Relaxed structures: Pnma GeS(001) on I4/mmm Ba4Sb2O(001)

3 cells of GeS(001) on 4 of Ba4Sb2O(001), with [010] along [010]; the film is strained by −0.1% and −2.8% in the plane and +2.2% along its normal. The learned potential PET-MAD placed the film on the substrate, for up to three pairs of terminations. DFT then relaxed up to 6 Å on each side of the interface, with the rest of the substrate held and the rest of the film rigid, and the same atoms of each slab alone.

The interface (48 Ba, 60 Ge, 12 O, 60 S and 24 Sb atoms), relaxed in r2SCAN+rVV10:
204
Lattice="10.5025 0 0 0 10.5025 0 0 0 64" pbc="T T F"
Ba 0 0.003 7.427
Ba 5.251 0.003 7.427
Ba 0 5.254 7.427
Ba 5.251 5.254 7.427
Sb 2.627 2.626 7.994
Sb 7.878 2.626 7.994
Sb 2.627 7.878 7.994
Sb 7.878 7.878 7.994
O 0.005 0.003 10.063
O 5.257 0.003 10.063
O 0.005 5.254 10.063
O 5.257 5.254 10.063
Ba 2.623 0 10.412
Ba 7.874 0 10.412
Ba 0.003 2.629 10.414
Ba 5.254 2.629 10.414
Ba 2.623 5.251 10.412
Ba 7.874 5.251 10.412
Ba 0.003 7.88 10.414
Ba 5.254 7.88 10.414
Sb 2.626 2.626 13.049
Sb 7.877 2.626 13.049
Sb 2.626 7.877 13.049
Sb 7.877 7.877 13.049
Ba 0 0 13.648
Ba 5.251 0 13.648
Ba 0 5.251 13.648
Ba 5.251 5.251 13.648
Ba 2.626 2.626 16.548
Ba 7.877 2.626 16.548
Ba 2.626 7.877 16.548
Ba 7.877 7.877 16.548
Sb 0 0 17.148
Sb 5.251 0 17.148
Sb 0 5.251 17.148
Sb 5.251 5.251 17.148
Ba 2.626 0 19.656
Ba 7.877 0 19.656
Ba 0 2.626 19.656
O 2.626 2.626 19.656
Ba 5.251 2.626 19.656
O 7.877 2.626 19.656
Ba 2.626 5.251 19.656
Ba 7.877 5.251 19.656
Ba 0 7.877 19.656
O 2.626 7.877 19.656
Ba 5.251 7.877 19.656
O 7.877 7.877 19.656
Sb 0 0 22.164
Sb 5.251 0 22.164
Sb 0 5.251 22.164
Sb 5.251 5.251 22.164
Ba 2.626 2.626 22.764
Ba 7.877 2.626 22.764
Ba 2.626 7.877 22.764
Ba 7.877 7.877 22.764
Ba 0 0 25.663
Ba 5.251 0 25.663
Ba 0 5.251 25.663
Ba 5.251 5.251 25.663
Sb 2.626 2.626 26.263
Sb 7.877 2.626 26.263
Sb 2.626 7.877 26.263
Sb 7.877 7.877 26.263
O 5.252 0.019 28.211
O 0 0.069 28.293
O 0 5.229 28.328
O 5.252 5.288 28.304
Ba 5.252 2.638 28.533
Ba 2.618 10.427 28.585
Ba 7.885 10.427 28.586
Ba 0 2.651 28.744
Ba 5.252 7.923 28.738
Ba 0 7.876 28.827
Ba 2.64 5.317 28.858
Ba 7.863 5.317 28.857
Sb 3.041 2.088 31.256
Sb 7.464 2.089 31.255
Sb 2.619 8.177 31.292
Sb 7.885 8.177 31.293
Ge 1.836 4.242 32.187
Ge 8.671 4.244 32.185
Ge 5.253 3.111 32.27
Ba 5.252 10.227 32.746
Ba 0.004 0.013 32.834
Ba 5.253 6.32 32.903
S 0.001 3.183 33.234
Ba 0.003 6.556 33.49
S 2.839 4.89 34.224
S 7.669 4.892 34.222
S 1.677 8.787 35.042
S 8.836 8.789 35.042
Ge 3.411 2.784 35.148
Ge 7.105 2.784 35.147
S 5.256 8.434 35.173
Ge 0.008 1.93 35.913
S 5.259 3.315 36.622
Ge 3.38 8.172 36.601
Ge 7.133 8.172 36.601
Ge 0.005 8.329 36.637
S 1.805 2.966 37.037
S 8.713 2.967 37.035
S 3.508 10.483 37.325
S 7.004 10.483 37.325
S 0.005 0.051 37.588
Ge 1.706 5.339 37.629
Ge 8.812 5.339 37.628
Ge 5.259 5.546 37.631
Ge 5.256 0.23 38.904
Ge 1.885 0.273 39.062
Ge 8.626 0.273 39.062
S 3.497 5.141 39.227
S 7.022 5.141 39.226
S 0.008 5.134 39.316
S 1.759 8.378 39.511
S 5.256 8.357 39.489
S 8.752 8.377 39.511
Ge 0.01 2.814 40.064
Ge 3.511 2.814 40.064
Ge 7.011 2.814 40.064
Ge 0.004 8.063 41.1
Ge 3.505 8.063 41.1
Ge 7.006 8.063 41.1
S 1.759 3.119 41.676
S 5.26 3.119 41.676
S 8.761 3.119 41.676
S -0.001 10.434 41.745
S 3.5 10.434 41.745
S 7.001 10.434 41.745
Ge 1.754 5.489 42.31
Ge 5.255 5.489 42.31
Ge 8.756 5.489 42.31
Ge 1.751 0.236 43.353
Ge 5.252 0.236 43.353
Ge 8.752 0.236 43.353
S 0.005 5.184 43.921
S 3.506 5.184 43.921
S 7.007 5.184 43.921
S 1.756 8.367 43.988
S 5.256 8.367 43.988
S 8.757 8.367 43.988
Ge 0.01 2.814 44.568
Ge 3.511 2.814 44.568
Ge 7.011 2.814 44.568
Ge 0.004 8.063 45.605
Ge 3.505 8.063 45.605
Ge 7.006 8.063 45.605
S 1.759 3.119 46.181
S 5.26 3.119 46.181
S 8.761 3.119 46.181
S -0.001 10.434 46.25
S 3.5 10.434 46.25
S 7.001 10.434 46.25
Ge 1.754 5.489 46.815
Ge 5.255 5.489 46.815
Ge 8.756 5.489 46.815
Ge 1.751 0.236 47.858
Ge 5.252 0.236 47.858
Ge 8.752 0.236 47.858
S 0.005 5.184 48.426
S 3.506 5.184 48.426
S 7.007 5.184 48.426
S 1.756 8.367 48.493
S 5.256 8.367 48.493
S 8.757 8.367 48.493
Ge 0.01 2.814 49.073
Ge 3.511 2.814 49.073
Ge 7.011 2.814 49.073
Ge 0.004 8.063 50.109
Ge 3.505 8.063 50.109
Ge 7.006 8.063 50.109
S 1.759 3.119 50.686
S 5.26 3.119 50.686
S 8.761 3.119 50.686
S 0.002 10.417 50.801
S 3.503 10.417 50.801
S 7.003 10.417 50.801
Ge 1.756 5.463 51.424
Ge 5.257 5.463 51.424
Ge 8.758 5.463 51.424
Ge 1.753 0.256 52.405
Ge 5.254 0.256 52.405
Ge 8.755 0.256 52.405
S 0.005 5.142 53.033
S 3.506 5.142 53.033
S 7.007 5.142 53.033
S 1.76 8.383 53.141
S 5.261 8.383 53.141
S 8.762 8.383 53.141
Ge 0.008 2.769 53.649
Ge 3.509 2.769 53.649
Ge 7.01 2.769 53.649
Ge 0.008 8.081 54.742
Ge 3.509 8.081 54.742
Ge 7.01 8.081 54.742
S 0.012 0.026 55.256
S 3.513 0.026 55.256
S 7.014 0.026 55.256
S 1.758 3.116 55.254
S 5.258 3.116 55.254
S 8.759 3.116 55.254
Ge 1.762 1.034 56.546
Ge 5.262 1.034 56.546
Ge 8.763 1.034 56.546

The strained slab of Pnma GeS(001) alone (60 Ge and 60 S atoms), relaxed in r2SCAN+rVV10:
120
Lattice="10.5025 0 0 0 10.5025 0 0 0 36" pbc="T T F"
Ge 1.76 6.288 6.612
Ge 5.261 6.286 6.611
Ge 8.762 6.287 6.611
S 1.758 8.393 7.837
S 5.258 8.392 7.837
S 8.761 8.392 7.837
S 0.01 5.329 7.93
S 3.51 5.329 7.93
S 7.012 5.329 7.93
Ge 0.01 2.868 8.404
Ge 3.511 2.867 8.402
Ge 7.011 2.867 8.403
Ge 0.008 8.045 9.459
Ge 3.508 8.045 9.459
Ge 7.009 8.045 9.459
S 1.761 3.149 10
S 5.26 3.148 10.001
S 8.761 3.148 10.001
S 0.005 10.42 10.043
S 3.507 10.419 10.044
S 7.007 10.418 10.044
Ge 1.76 5.559 10.704
Ge 5.26 5.559 10.703
Ge 8.761 5.558 10.704
Ge 1.756 0.234 11.658
Ge 5.257 0.234 11.66
Ge 8.757 0.234 11.659
S 0.009 5.206 12.302
S 3.511 5.206 12.302
S 7.011 5.206 12.302
S 1.755 8.393 12.398
S 5.256 8.394 12.398
S 8.757 8.394 12.399
Ge 0.01 2.849 12.977
Ge 3.511 2.849 12.977
Ge 7.011 2.849 12.977
Ge 0.005 8.098 14.013
Ge 3.506 8.098 14.013
Ge 7.006 8.098 14.013
S 1.759 3.154 14.589
S 5.26 3.154 14.589
S 8.761 3.154 14.589
S -0.001 10.469 14.658
S 3.5 10.469 14.658
S 7.001 10.469 14.658
Ge 1.754 5.523 15.223
Ge 5.255 5.523 15.223
Ge 8.756 5.523 15.223
Ge 1.751 0.27 16.266
Ge 5.252 0.27 16.266
Ge 8.753 0.27 16.266
S 0.005 5.219 16.834
S 3.506 5.219 16.834
S 7.007 5.219 16.834
S 1.756 8.402 16.902
S 5.257 8.402 16.902
S 8.758 8.402 16.902
Ge 0.01 2.849 17.482
Ge 3.511 2.849 17.482
Ge 7.011 2.849 17.482
Ge 0.005 8.098 18.518
Ge 3.506 8.098 18.518
Ge 7.006 8.098 18.518
S 1.759 3.154 19.094
S 5.26 3.154 19.094
S 8.761 3.154 19.094
S -0.001 10.469 19.163
S 3.5 10.469 19.163
S 7.001 10.469 19.163
Ge 1.754 5.523 19.728
Ge 5.255 5.523 19.728
Ge 8.756 5.523 19.728
Ge 1.751 0.27 20.771
Ge 5.252 0.27 20.771
Ge 8.753 0.27 20.771
S 0.005 5.219 21.339
S 3.506 5.219 21.339
S 7.007 5.219 21.339
S 1.756 8.402 21.406
S 5.257 8.402 21.406
S 8.758 8.402 21.406
Ge 0.01 2.849 21.986
Ge 3.511 2.849 21.986
Ge 7.011 2.849 21.986
Ge 0.005 8.098 23.023
Ge 3.506 8.098 23.023
Ge 7.006 8.098 23.023
S 1.759 3.154 23.599
S 5.26 3.154 23.599
S 8.761 3.154 23.599
S 0.002 10.452 23.715
S 3.503 10.452 23.715
S 7.004 10.452 23.715
Ge 1.756 5.498 24.337
Ge 5.257 5.498 24.337
Ge 8.758 5.498 24.337
Ge 1.753 0.29 25.318
Ge 5.254 0.29 25.318
Ge 8.755 0.29 25.318
S 0.006 5.177 25.946
S 3.507 5.177 25.946
S 7.007 5.177 25.946
S 1.76 8.418 26.055
S 5.261 8.418 26.055
S 8.762 8.418 26.055
Ge 0.009 2.804 26.562
Ge 3.509 2.804 26.562
Ge 7.01 2.804 26.562
Ge 0.008 8.115 27.655
Ge 3.509 8.115 27.655
Ge 7.01 8.115 27.655
S 0.012 0.06 28.169
S 3.513 0.06 28.169
S 7.014 0.06 28.169
S 1.758 3.151 28.167
S 5.259 3.151 28.167
S 8.759 3.151 28.167
Ge 1.762 1.068 29.459
Ge 5.263 1.068 29.459
Ge 8.763 1.068 29.459
